Relaxed structures: I41/amd YSi2(001) on P63/mcm Sc5Ge3(0001)

10 cells of YSi2(001) on 3 of Sc5Ge3(0001), with [100] along [11-20]; the film is strained by +4.2% and +0.3% in the plane and −3.3% along its normal. The learned potential PET-MAD placed the film on the substrate, for up to three pairs of terminations. DFT then relaxed up to 6 Å on each side of the interface, with the rest of the substrate held and the rest of the film rigid, and the same atoms of each slab alone.

The interface (36 Ge, 60 Sc, 80 Si and 40 Y atoms), relaxed in r2SCAN+rVV10:
216
Lattice="7.9262 0 0 -3.9631 20.5928 0 0 0 38.4" pbc="T T F"
Sc 2.086 0 7.165
Ge 4.931 0.001 7.179
Sc 6.884 1.807 7.169
Ge 1.497 2.592 7.17
Ge 5.461 4.269 7.172
Sc 2.921 5.061 7.176
Ge 0.968 6.865 7.179
Sc 6.05 6.864 7.165
Sc 2.921 8.671 7.169
Ge 5.46 9.457 7.17
Ge 1.498 11.133 7.172
Sc -1.042 11.925 7.176
Sc 2.086 13.728 7.165
Ge 4.931 13.729 7.179
Sc -1.043 15.535 7.169
Ge 1.497 16.321 7.17
Ge -2.465 17.997 7.172
Sc 2.921 18.789 7.176
Sc 3.961 2.291 8.359
Sc -0.001 4.574 8.358
Sc -0.002 9.155 8.359
Sc 3.962 11.438 8.358
Sc 3.961 16.02 8.359
Sc -0.001 18.302 8.358
Ge 3.101 0.001 9.956
Sc 5.989 0.002 9.978
Sc 0.972 1.681 9.974
Ge 6.377 2.685 9.958
Ge 2.415 4.181 9.962
Sc 4.934 5.186 9.977
Ge -0.862 6.865 9.956
Sc 2.026 6.866 9.978
Sc 4.935 8.545 9.974
Ge 2.414 9.55 9.958
Ge -1.548 11.045 9.962
Sc 0.971 12.051 9.977
Sc -1.937 13.73 9.978
Ge 3.101 13.729 9.956
Sc 0.972 15.41 9.974
Ge -1.549 16.414 9.958
Ge 2.415 17.909 9.962
Sc -2.992 18.915 9.977
Sc 3.963 2.288 11.402
Sc 0 4.576 11.402
Sc 0 9.152 11.402
Sc 3.963 11.44 11.402
Sc 3.963 16.017 11.402
Sc 0 18.305 11.402
Ge 1.576 11.059 12.848
Sc 1.898 13.729 12.769
Ge 1.576 16.399 12.85
Sc 1.917 0.001 12.918
Ge 4.81 0.036 12.921
Sc 6.987 1.651 12.929
Ge 1.578 2.713 12.912
Ge 5.542 4.152 12.914
Sc 3.024 5.212 12.931
Ge 0.847 6.83 12.92
Sc 5.88 6.864 12.917
Sc 3.009 8.547 12.891
Ge 5.511 9.586 12.912
Sc -0.964 12.087 12.861
Ge 4.787 13.729 12.874
Sc -0.964 15.371 12.86
Ge -2.415 17.872 12.913
Sc 3.008 18.91 12.893
Sc 0.086 9.167 14.254
Sc 0.086 18.291 14.255
Sc 3.964 2.417 14.44
Sc 0.004 4.447 14.437
Sc 3.877 11.6 14.422
Sc 3.877 15.858 14.423
Ge -0.746 6.91 15.547
Ge -1.593 10.979 15.472
Ge -1.593 16.478 15.472
Ge -0.747 20.549 15.551
Sc 4.95 8.589 15.734
Ge 2.424 9.664 15.678
Ge 2.423 17.793 15.68
Sc -2.977 18.869 15.735
Sc 0.95 12.097 15.754
Sc 0.95 15.36 15.753
Sc -1.988 13.728 15.921
Ge 6.308 2.72 16.011
Ge 2.346 4.146 16.008
Sc 2.087 6.945 15.986
Sc 2.084 20.511 15.993
Sc 4.88 5.3 16.241
Sc 0.916 1.564 16.253
Ge 3.178 13.728 16.283
Sc 0.097 9.355 17.118
Sc 0.095 18.1 17.119
Sc 3.873 1.986 17.426
Sc -0.08 4.888 17.414
Sc 3.884 11.299 17.634
Sc 3.886 16.156 17.634
Si -1.233 11.709 17.743
Si -1.232 15.743 17.742
Si 6.344 7.306 17.826
Si -1.582 20.15 17.828
Si 4.081 7.591 18.287
Si 4.081 19.86 18.287
Si 5.379 3.785 18.429
Si 1.386 3.076 18.456
Si 1.014 11.481 18.529
Si 1.013 15.972 18.532
Si 0.659 7.29 18.743
Si 0.66 20.166 18.741
Y 6.599 1.476 19.736
Y 2.632 5.381 19.738
Y -1.447 13.727 19.787
Y 2.449 13.726 19.808
Y -1.442 9.537 19.887
Y -1.443 17.917 19.887
Y 2.426 9.414 20.012
Y 2.428 18.039 20.01
Y 2.533 1.263 20.181
Y 6.498 5.593 20.176
Si 4.421 11.586 20.467
Si 4.422 15.866 20.463
Si 4.572 3.425 20.73
Si 0.61 3.425 20.765
Si 0.496 11.672 20.886
Si 0.497 15.78 20.888
Si 0.53 7.497 21.124
Si 0.528 19.952 21.124
Si -1.559 11.687 22.038
Si -1.56 15.765 22.037
Si 2.583 3.431 22.107
Si 6.53 3.425 22.105
Si 2.764 7.448 22.056
Si 6.2 7.604 22.094
Si 2.55 11.665 22.057
Si 2.551 15.783 22.056
Si -1.727 19.844 22.095
Si 2.764 20.002 22.056
Y 0.498 13.725 23.227
Y 4.494 13.725 23.22
Y 0.538 1.439 23.316
Y 4.5 1.388 23.289
Y 4.503 5.42 23.314
Y 0.537 5.465 23.287
Y 0.502 9.636 23.253
Y 4.481 9.675 23.27
Y 0.504 17.814 23.253
Y 4.479 17.773 23.269
Si 2.496 3.429 24.385
Si 6.459 3.429 24.385
Si 2.496 7.547 24.385
Si 6.459 7.547 24.385
Si -1.467 11.666 24.385
Si 2.496 11.666 24.385
Si -1.467 15.784 24.385
Si 2.496 15.784 24.385
Si -1.467 19.903 24.385
Si 2.496 19.903 24.385
Si 2.502 1.37 25.511
Si 6.465 1.37 25.511
Si 2.502 5.489 25.511
Si 6.465 5.489 25.511
Si -1.461 9.607 25.511
Si 2.502 9.607 25.511
Si -1.461 13.726 25.511
Si 2.502 13.726 25.511
Si -1.461 17.844 25.511
Si 2.502 17.844 25.511
Y 0.518 3.428 26.661
Y 4.481 3.428 26.661
Y 0.518 7.546 26.661
Y 4.481 7.546 26.661
Y 0.518 11.665 26.661
Y 4.481 11.665 26.661
Y 0.518 15.783 26.661
Y 4.481 15.783 26.661
Y -3.446 19.902 26.661
Y 0.518 19.902 26.661
Si 2.496 1.368 27.802
Si 6.459 1.368 27.802
Si 2.496 5.486 27.802
Si 6.459 5.486 27.802
Si -1.467 9.605 27.802
Si 2.496 9.605 27.802
Si -1.467 13.723 27.802
Si 2.496 13.723 27.802
Si -1.467 17.842 27.802
Si 2.496 17.842 27.802
Si 0.516 1.369 29.04
Si 4.479 1.369 29.04
Si 0.516 5.488 29.04
Si 4.479 5.488 29.04
Si 0.516 9.606 29.04
Si 4.479 9.606 29.04
Si 0.516 13.725 29.04
Si 4.479 13.725 29.04
Si 0.516 17.843 29.04
Si 4.479 17.843 29.04
Y 2.494 3.425 30.215
Y 6.457 3.425 30.215
Y 2.494 7.544 30.215
Y 6.457 7.544 30.215
Y -1.469 11.662 30.215
Y 2.494 11.662 30.215
Y -1.469 15.781 30.215
Y 2.494 15.781 30.215
Y -1.469 19.9 30.215
Y 2.494 19.9 30.215
Si 0.509 1.364 31.315
Si 4.472 1.364 31.315
Si 0.509 5.482 31.315
Si 4.472 5.482 31.315
Si 0.509 9.601 31.315
Si 4.472 9.601 31.315
Si 0.509 13.72 31.315
Si 4.472 13.72 31.315
Si 0.509 17.838 31.315
Si 4.472 17.838 31.315

The strained slab of I41/amd YSi2(001) alone (80 Si and 40 Y atoms), relaxed in r2SCAN+rVV10:
120
Lattice="7.9262 0 0 -3.9631 20.5928 0 0 0 25.92" pbc="T T F"
Si 0.576 3.428 6.613
Si 4.539 3.428 6.613
Si 0.576 7.547 6.613
Si 4.539 7.547 6.612
Si 0.576 11.665 6.612
Si 4.539 11.665 6.612
Si 0.576 15.784 6.613
Si 4.539 15.784 6.613
Si -3.388 19.902 6.613
Si 0.576 19.902 6.613
Y 2.558 1.369 7.707
Y 6.521 1.369 7.707
Y 2.558 5.488 7.707
Y 6.521 5.488 7.707
Y -1.405 9.607 7.707
Y 2.558 9.607 7.707
Y -1.405 13.725 7.707
Y 2.558 13.725 7.707
Y -1.405 17.844 7.707
Y 2.558 17.843 7.707
Si 0.577 3.43 8.865
Si 4.541 3.43 8.866
Si 0.577 7.548 8.866
Si 4.541 7.548 8.866
Si 0.577 11.667 8.865
Si 4.541 11.667 8.866
Si 0.577 15.785 8.866
Si 4.541 15.785 8.866
Si -3.386 19.904 8.865
Si 0.577 19.904 8.865
Si 2.559 3.427 10.118
Si 6.523 3.427 10.118
Si -1.404 7.546 10.118
Si 2.559 7.546 10.118
Si -1.404 11.665 10.118
Si 2.559 11.665 10.118
Si -1.404 15.783 10.118
Si 2.559 15.783 10.118
Si -1.404 19.902 10.118
Si 2.559 19.902 10.118
Y 0.579 1.369 11.272
Y 4.542 1.369 11.272
Y 0.579 5.488 11.272
Y 4.542 5.488 11.272
Y 0.579 9.606 11.272
Y 4.542 9.606 11.272
Y 0.579 13.725 11.272
Y 4.542 13.725 11.272
Y -3.385 17.843 11.272
Y 0.579 17.843 11.272
Si 2.559 3.429 12.394
Si 6.522 3.429 12.394
Si -1.404 7.548 12.394
Si 2.559 7.548 12.394
Si -1.404 11.667 12.394
Si 2.559 11.667 12.394
Si -1.404 15.785 12.394
Si 2.559 15.785 12.394
Si -1.404 19.904 12.394
Si 2.559 19.904 12.394
Si 2.565 1.371 13.521
Si 6.528 1.371 13.521
Si 2.565 5.489 13.521
Si 6.528 5.489 13.521
Si -1.398 9.608 13.521
Si 2.565 9.608 13.521
Si -1.398 13.726 13.521
Si 2.565 13.726 13.521
Si -1.398 17.845 13.521
Si 2.565 17.845 13.521
Y 0.58 3.428 14.671
Y 4.543 3.428 14.671
Y 0.58 7.547 14.671
Y 4.543 7.547 14.671
Y 0.58 11.665 14.671
Y 4.543 11.665 14.671
Y 0.58 15.784 14.671
Y 4.543 15.784 14.671
Y -3.383 19.902 14.671
Y 0.58 19.902 14.671
Si 2.559 1.368 15.812
Si 6.522 1.368 15.812
Si 2.559 5.487 15.812
Si 6.522 5.487 15.812
Si -1.404 9.605 15.812
Si 2.559 9.605 15.812
Si -1.404 13.724 15.812
Si 2.559 13.724 15.812
Si -1.404 17.843 15.812
Si 2.559 17.843 15.812
Si 0.579 1.37 17.05
Si 4.542 1.37 17.05
Si 0.579 5.489 17.05
Si 4.542 5.489 17.05
Si 0.579 9.607 17.05
Si 4.542 9.607 17.05
Si 0.579 13.726 17.05
Si 4.542 13.726 17.05
Si -3.384 17.844 17.05
Si 0.579 17.844 17.05
Y 2.557 3.426 18.224
Y 6.52 3.426 18.224
Y -1.406 7.545 18.224
Y 2.557 7.545 18.224
Y -1.406 11.663 18.224
Y 2.557 11.663 18.224
Y -1.406 15.782 18.224
Y 2.557 15.782 18.224
Y -1.406 19.9 18.224
Y 2.557 19.9 18.224
Si 0.572 1.365 19.325
Si 4.535 1.365 19.325
Si 0.572 5.483 19.325
Si 4.535 5.483 19.325
Si 0.572 9.602 19.325
Si 4.535 9.602 19.325
Si 0.572 13.72 19.325
Si 4.535 13.72 19.325
Si -3.391 17.839 19.325
Si 0.572 17.839 19.325

The interface (36 Ge, 60 Sc, 80 Si and 40 Y atoms), relaxed in r2SCAN+rVV10:
216
Lattice="7.9262 0 0 -3.9631 20.5928 0 0 0 38.4" pbc="T T F"
Sc 0 4.581 6.541
Sc 3.964 11.445 6.541
Sc 0 18.309 6.541
Ge 1.468 2.722 7.858
Ge 5.592 4.229 7.865
Ge 0.873 6.77 7.862
Ge 5.431 9.586 7.858
Ge 1.629 11.094 7.865
Ge 4.836 13.634 7.862
Ge 1.468 16.45 7.858
Ge -2.334 17.958 7.865
Ge 0.873 20.499 7.862
Sc 1.969 0.044 8.088
Sc 6.903 1.685 8.095
Sc 3.017 5.133 8.093
Sc 5.933 6.908 8.088
Sc 2.94 8.549 8.095
Sc -0.946 11.998 8.093
Sc 1.969 13.773 8.088
Sc -1.023 15.413 8.095
Sc 3.017 18.862 8.093
Sc 3.96 2.288 9.184
Sc -0.003 9.152 9.184
Sc 3.96 16.017 9.184
Sc 0.002 4.576 9.419
Sc 3.965 11.44 9.419
Sc 0.002 18.304 9.419
Ge 3.101 0.028 10.815
Ge 6.354 2.673 10.815
Ge 2.438 4.165 10.816
Ge -0.862 6.892 10.815
Ge 2.39 9.537 10.815
Ge -1.525 11.029 10.816
Ge 3.101 13.756 10.815
Ge -1.573 16.401 10.815
Ge 2.438 17.894 10.816
Sc 0.961 1.673 10.853
Sc 4.931 5.2 10.852
Sc 2.037 6.86 10.853
Sc 4.924 8.537 10.853
Sc 0.968 12.064 10.852
Sc -1.925 13.725 10.853
Sc 0.961 15.401 10.853
Sc -2.995 18.929 10.852
Sc 2.038 20.589 10.853
Sc 3.963 2.288 12.268
Sc 0 4.576 12.268
Sc 0 9.152 12.268
Sc 3.963 11.44 12.268
Sc 3.963 16.017 12.268
Sc 0 18.305 12.268
Sc 1.921 0 13.745
Sc 5.875 6.866 13.719
Sc 2.975 8.538 13.716
Ge 5.493 9.574 13.717
Ge 1.571 11.059 13.704
Sc -0.952 12.089 13.704
Sc 1.917 13.728 13.672
Ge 4.798 13.723 13.724
Sc -0.977 15.383 13.699
Ge 1.555 16.414 13.73
Sc 3.024 18.917 13.724
Sc 6.971 1.653 13.753
Ge 1.547 2.716 13.794
Ge 5.546 4.172 13.765
Sc 3.012 5.207 13.792
Ge 0.826 6.813 13.783
Ge -2.399 17.889 13.762
Ge 0.853 20.584 13.778
Sc 0.076 9.119 15.102
Sc 4.005 2.366 15.187
Sc 3.863 15.94 15.224
Sc 3.891 11.545 15.302
Sc 0.148 18.274 15.305
Sc -0.039 4.519 15.395
Ge -1.55 10.984 16.269
Ge -1.626 16.471 16.29
Sc 4.874 8.579 16.386
Ge -0.787 20.581 16.359
Ge -0.854 6.917 16.512
Sc 0.977 15.349 16.55
Ge 2.381 9.599 16.609
Sc 1.01 12.053 16.617
Sc -2.961 18.874 16.606
Ge 2.43 4.188 16.722
Sc -1.957 13.71 16.704
Sc 2.032 20.516 16.708
Sc 0.959 1.645 16.785
Ge 6.318 2.627 16.79
Sc 4.961 5.202 16.847
Sc 1.963 6.904 16.76
Ge 3.194 13.742 16.92
Ge 2.458 17.79 16.874
Sc -0.176 9.255 17.949
Sc 3.819 2.076 18.052
Sc 4.097 16.003 18.307
Si -1.03 15.699 18.444
Si -1.351 11.645 18.58
Si 5.405 7.443 18.741
Si -1.944 20.345 18.665
Si 1.181 3.454 18.998
Si 1.182 16.177 19.14
Si 5.395 3.741 19.18
Si 0.624 20.194 19.159
Si 1.147 7.463 19.346
Si 0.942 11.487 19.287
Y 3.165 9.517 19.613
Y 3.095 5.444 20.076
Y 6.899 1.523 20.177
Y 2.701 13.713 20.333
Y -0.844 5.616 20.388
Y -1.069 17.983 20.401
Y 2.729 18.164 20.447
Y -1.129 13.766 20.478
Y -1.055 9.646 20.742
Y 2.875 1.511 20.794
Si 4.76 11.68 21.041
Si 4.693 15.912 21.01
Si -3.073 20.047 20.961
Si 4.884 7.558 21.181
Si 0.965 3.563 21.378
Si 4.935 3.531 21.467
Si 0.817 15.851 21.479
Si 0.869 20.09 21.529
Si 0.993 7.705 21.598
Si 0.842 11.707 21.603
Si -1.279 15.9 22.619
Si 2.878 15.898 22.642
Si 6.912 3.532 22.708
Si 2.913 3.648 22.723
Si -1.131 7.544 22.694
Si 3.007 7.63 22.716
Si 2.926 11.699 22.677
Si -1.264 11.789 22.686
Si -1.239 19.977 22.678
Si 2.956 20.081 22.675
Y 4.855 5.587 23.846
Y 4.839 9.684 23.828
Y 4.793 13.814 23.822
Y -3.122 17.962 23.815
Y 0.836 17.974 23.835
Y 0.876 1.483 23.868
Y 4.833 1.479 23.869
Y 0.889 5.595 23.855
Y 0.858 9.702 23.885
Y 0.827 13.826 23.854
Si 2.831 3.533 25.001
Si 6.794 3.533 25.001
Si -1.132 7.652 25.001
Si 2.831 7.652 25.001
Si -1.132 11.77 25.001
Si 2.831 11.77 25.001
Si -1.132 15.889 25.001
Si 2.831 15.889 25.001
Si -1.132 20.007 25.001
Si 2.831 20.007 25.001
Si 2.837 1.474 26.128
Si 6.8 1.474 26.128
Si 2.837 5.593 26.128
Si 6.8 5.593 26.128
Si -1.126 9.711 26.128
Si 2.837 9.711 26.128
Si -1.126 13.83 26.128
Si 2.837 13.83 26.128
Si -1.126 17.948 26.128
Si 2.837 17.948 26.128
Y 0.852 3.532 27.278
Y 4.815 3.532 27.278
Y 0.852 7.65 27.278
Y 4.815 7.65 27.278
Y 0.852 11.769 27.278
Y 4.815 11.769 27.278
Y 0.852 15.887 27.278
Y 4.815 15.887 27.278
Y -3.111 20.006 27.278
Y 0.852 20.006 27.278
Si 2.831 1.472 28.419
Si 6.794 1.472 28.419
Si 2.831 5.59 28.419
Si 6.794 5.59 28.419
Si -1.132 9.709 28.419
Si 2.831 9.709 28.419
Si -1.132 13.828 28.419
Si 2.831 13.828 28.419
Si -1.132 17.946 28.419
Si 2.831 17.946 28.419
Si 0.851 1.473 29.656
Si 4.814 1.473 29.656
Si 0.851 5.592 29.656
Si 4.814 5.592 29.656
Si 0.851 9.71 29.656
Si 4.814 9.71 29.656
Si 0.851 13.829 29.656
Si 4.814 13.829 29.656
Si -3.112 17.948 29.656
Si 0.851 17.948 29.656
Y 2.829 3.53 30.831
Y 6.792 3.53 30.831
Y -1.134 7.648 30.831
Y 2.829 7.648 30.831
Y -1.134 11.767 30.831
Y 2.829 11.767 30.831
Y -1.134 15.885 30.831
Y 2.829 15.885 30.831
Y -1.134 20.004 30.831
Y 2.829 20.004 30.831
Si 0.844 1.468 31.931
Si 4.807 1.468 31.931
Si 0.844 5.587 31.931
Si 4.807 5.587 31.931
Si 0.844 9.705 31.931
Si 4.807 9.705 31.931
Si 0.844 13.824 31.931
Si 4.807 13.824 31.931
Si -3.119 17.942 31.931
Si 0.844 17.942 31.931

The interface (36 Ge, 60 Sc, 80 Si and 40 Y atoms), relaxed in r2SCAN+rVV10:
216
Lattice="7.9262 0 0 -3.9631 20.5928 0 0 0 38.4" pbc="T T F"
Sc 3.968 2.29 6.81
Sc -0.002 4.581 6.809
Sc 0.005 9.155 6.81
Sc 3.961 11.445 6.809
Sc 3.968 16.019 6.81
Sc -0.002 18.31 6.809
Ge 4.763 0.001 8.088
Ge 1.585 2.742 8.084
Ge 5.548 4.123 8.09
Ge 0.8 6.865 8.088
Ge 5.548 9.607 8.084
Ge 1.585 10.987 8.09
Ge 4.763 13.729 8.088
Ge 1.585 16.471 8.084
Ge -2.378 17.851 8.09
Sc 1.927 0.001 8.442
Sc 6.966 1.669 8.446
Sc 3 5.195 8.447
Sc 5.89 6.865 8.442
Sc 3.003 8.533 8.446
Sc -0.963 12.059 8.447
Sc 1.927 13.73 8.442
Sc -0.96 15.397 8.446
Sc 3 18.924 8.447
Sc 3.963 2.288 9.701
Sc 0.001 4.576 9.699
Sc 0 9.152 9.701
Sc 3.964 11.44 9.699
Sc 3.963 16.016 9.701
Sc 0.001 18.304 9.699
Ge 3.107 0 11.172
Sc 6.011 0.001 11.241
Sc 0.961 1.663 11.238
Ge 6.374 2.69 11.171
Ge 2.412 4.175 11.173
Sc 4.924 5.205 11.239
Ge -0.856 6.865 11.172
Sc 2.048 6.865 11.241
Sc 4.924 8.527 11.238
Ge 2.411 9.554 11.171
Ge -1.551 11.039 11.173
Sc 0.961 12.069 11.239
Sc -1.915 13.729 11.241
Ge 3.107 13.729 11.172
Sc 0.961 15.391 11.238
Ge -1.552 16.419 11.171
Ge 2.412 17.903 11.173
Sc -3.002 18.933 11.239
Sc 3.929 2.291 12.661
Sc -0.022 4.587 12.671
Sc 0 9.144 12.65
Sc 3.97 11.441 12.654
Sc 3.966 16.025 12.654
Sc 0.005 18.3 12.65
Sc -0.922 12.107 14.024
Ge 4.762 0.028 14.135
Sc 6.913 1.666 14.071
Ge 1.501 2.688 14.129
Ge 5.47 4.181 14.121
Sc 2.945 5.189 14.121
Ge 0.81 6.834 14.146
Sc 5.846 6.888 14.096
Ge 5.538 9.592 14.119
Ge 1.59 11.031 14.086
Sc 1.963 13.743 14.082
Ge 4.83 13.743 14.098
Sc -0.939 15.415 14.137
Ge 1.589 16.449 14.115
Ge -2.399 17.885 14.101
Sc 2.98 18.947 14.118
Sc -2.071 20.587 14.064
Sc 2.992 8.535 14.174
Sc 0.075 9.087 15.647
Sc 3.893 2.41 15.712
Sc 4.012 11.495 15.709
Sc 4.042 15.949 15.698
Sc -0.006 18.336 15.685
Sc -0.126 4.428 15.753
Ge -1.4 11.056 16.517
Ge -0.975 6.752 16.728
Ge 2.434 17.881 16.706
Ge 2.995 0.148 16.771
Sc 1.065 11.999 16.796
Sc 0.736 1.539 16.929
Ge 2.443 9.599 16.878
Sc 1.127 15.461 16.852
Ge -1.488 16.469 16.936
Sc -2.941 18.86 16.873
Ge 2.243 4.217 17.007
Sc 4.702 5.288 16.986
Sc 1.892 6.957 17.013
Ge 3.103 13.654 17.011
Sc 1.864 20.484 16.965
Sc 5.041 8.733 17.104
Ge 6.177 2.669 17.202
Sc -1.898 13.706 17.156
Si 5.074 11.393 18.515
Si 3.851 15.386 18.578
Si -0.254 7.748 18.737
Si -0.17 19.606 18.737
Si 3.966 3.276 18.762
Si 0.069 3.363 18.845
Si -0.442 11.504 18.942
Si 3.825 20.016 18.892
Si 3.873 7.214 18.966
Si -0.424 15.455 18.958
Y 1.892 17.688 19.71
Y 1.81 9.395 19.94
Y 1.977 1.217 20.118
Y 1.899 5.31 20.131
Y 1.686 13.609 20.063
Y -2.118 17.704 20.116
Y 5.829 1.232 20.151
Y 5.912 5.275 20.196
Y 5.827 9.376 20.404
Y -2.193 13.583 20.442
Si 3.729 11.498 20.743
Si 3.74 15.666 20.908
Si 3.863 3.294 21.125
Si -0.096 7.322 21.084
Si -0.082 19.702 21.087
Si -0.101 3.166 21.209
Si 3.83 19.698 21.174
Si 3.826 7.362 21.257
Si -0.166 11.511 21.313
Si -0.176 15.677 21.26
Si 1.808 7.392 22.449
Si 1.903 11.504 22.423
Si -2.25 15.714 22.448
Si 1.882 15.678 22.421
Si 1.832 19.723 22.434
Si -2.072 19.784 22.423
Si 1.888 3.286 22.457
Si 5.819 3.252 22.464
Si 5.858 7.31 22.472
Si 5.668 11.497 22.454
Y -0.121 1.206 23.613
Y 3.848 1.221 23.585
Y -0.113 5.291 23.593
Y 3.836 5.311 23.625
Y -0.115 9.443 23.613
Y 3.805 9.433 23.585
Y 3.797 13.602 23.609
Y -0.116 17.705 23.589
Y 3.823 17.713 23.601
Y -0.131 13.599 23.653
Si 1.857 3.275 24.772
Si 5.82 3.275 24.772
Si 1.857 7.394 24.772
Si 5.82 7.394 24.772
Si -2.106 11.512 24.772
Si 1.857 11.512 24.772
Si -2.106 15.631 24.772
Si 1.857 15.631 24.772
Si -2.106 19.75 24.772
Si 1.857 19.75 24.772
Si 1.863 1.217 25.899
Si 5.826 1.217 25.899
Si 1.863 5.335 25.899
Si 5.826 5.335 25.899
Si 1.863 9.454 25.899
Si 5.826 9.454 25.899
Si -2.1 13.572 25.899
Si 1.863 13.572 25.899
Si -2.1 17.691 25.899
Si 1.863 17.691 25.899
Y -0.121 3.274 27.049
Y 3.842 3.274 27.049
Y -0.121 7.393 27.049
Y 3.842 7.393 27.049
Y -0.121 11.511 27.049
Y 3.842 11.511 27.049
Y -0.121 15.63 27.049
Y 3.842 15.63 27.049
Y -0.121 19.748 27.049
Y 3.842 19.748 27.049
Si 1.857 1.214 28.19
Si 5.82 1.214 28.19
Si 1.857 5.333 28.19
Si 5.82 5.333 28.19
Si 1.857 9.451 28.19
Si 5.82 9.451 28.19
Si -2.106 13.57 28.19
Si 1.857 13.57 28.19
Si -2.106 17.688 28.19
Si 1.857 17.688 28.19
Si -0.123 1.216 29.428
Si 3.84 1.216 29.428
Si -0.123 5.334 29.428
Si 3.84 5.334 29.428
Si -0.123 9.453 29.428
Si 3.84 9.453 29.428
Si -0.123 13.571 29.428
Si 3.84 13.571 29.428
Si -0.123 17.69 29.428
Si 3.84 17.69 29.428
Y 1.855 3.272 30.602
Y 5.818 3.272 30.602
Y 1.855 7.391 30.602
Y 5.818 7.391 30.602
Y -2.108 11.509 30.602
Y 1.855 11.509 30.602
Y -2.108 15.628 30.602
Y 1.855 15.628 30.602
Y -2.108 19.746 30.602
Y 1.855 19.746 30.602
Si -0.13 1.21 31.703
Si 3.833 1.21 31.703
Si -0.13 5.329 31.703
Si 3.833 5.329 31.703
Si -0.13 9.447 31.703
Si 3.833 9.447 31.703
Si -0.13 13.566 31.703
Si 3.833 13.566 31.703
Si -0.13 17.685 31.703
Si 3.833 17.685 31.703
